Relaxed surfaces of LaVO4 (I41/amd)

Miller indices refer to the conventional cell with roughly a = 7.5 Å, c = 6.5 Å. A slab's termination, or an adsorbate's site, needn't be the most stable one. Unless it was free, the lattice is the bulk crystal's, which may come from another functional.

A (310) slab (10 La, 40 O and 10 V atoms), relaxed in r2SCAN:
60
Lattice="6.542 0 0 -3.271 11.8083 0 0 0 28.774" pbc="T T F"
O 3.714 7.382 7.887
O 1.335 8.777 8.607
V 2.516 7.657 9.042
O 3.06 3.723 9.09
La -0.758 7.604 9.171
O 1.423 6.328 9.413
O -1.236 5.358 9.776
O 3.543 0.156 10.249
La 0.947 4.143 10.325
V 4.163 4.125 10.253
O 3.588 8.132 10.349
O 5.269 2.846 10.612
O 1.313 1.798 10.903
V 2.423 0.569 11.402
O -0.257 8.406 11.367
La 5.647 0.609 11.472
O 3.085 4.544 11.546
O -1.982 11.117 11.77
O 1.889 10.11 12.218
O 0.321 4.895 12.552
V 0.825 8.843 12.629
La -2.453 8.867 12.595
O 3.496 1.025 12.688
O 1.922 7.6 13.056
O 4.692 6.561 13.392
O -0.308 1.356 13.7
V -0.776 5.307 13.81
La 2.506 5.323 13.813
O -0.266 9.269 13.868
O 4.677 4.057 14.224
O 1.865 3.028 14.55
O 3.537 9.624 14.906
V 0.776 1.778 14.964
La 4.036 1.762 14.961
O 0.308 5.729 15.074
O 1.85 0.524 15.382
O 1.349 11.293 15.718
O 3.046 6.06 16.086
V 2.446 10.05 16.145
O -0.321 2.19 16.222
La -0.818 10.026 16.179
O 1.382 8.783 16.556
O -1.289 7.777 17.004
O 3.457 2.541 17.228
La 0.895 6.476 17.302
V 4.119 6.516 17.372
O 3.528 10.487 17.407
O -1.313 5.287 17.871
O 1.273 4.239 18.162
La 5.595 2.942 18.449
O -0.317 10.761 18.425
V 2.379 2.96 18.521
O 2.999 6.929 18.525
O 1.236 1.727 18.998
O 5.119 0.757 19.361
La -2.513 11.289 19.603
O 3.482 3.362 19.684
V 0.755 11.236 19.732
O 1.936 10.117 20.167
O -0.443 11.511 20.887
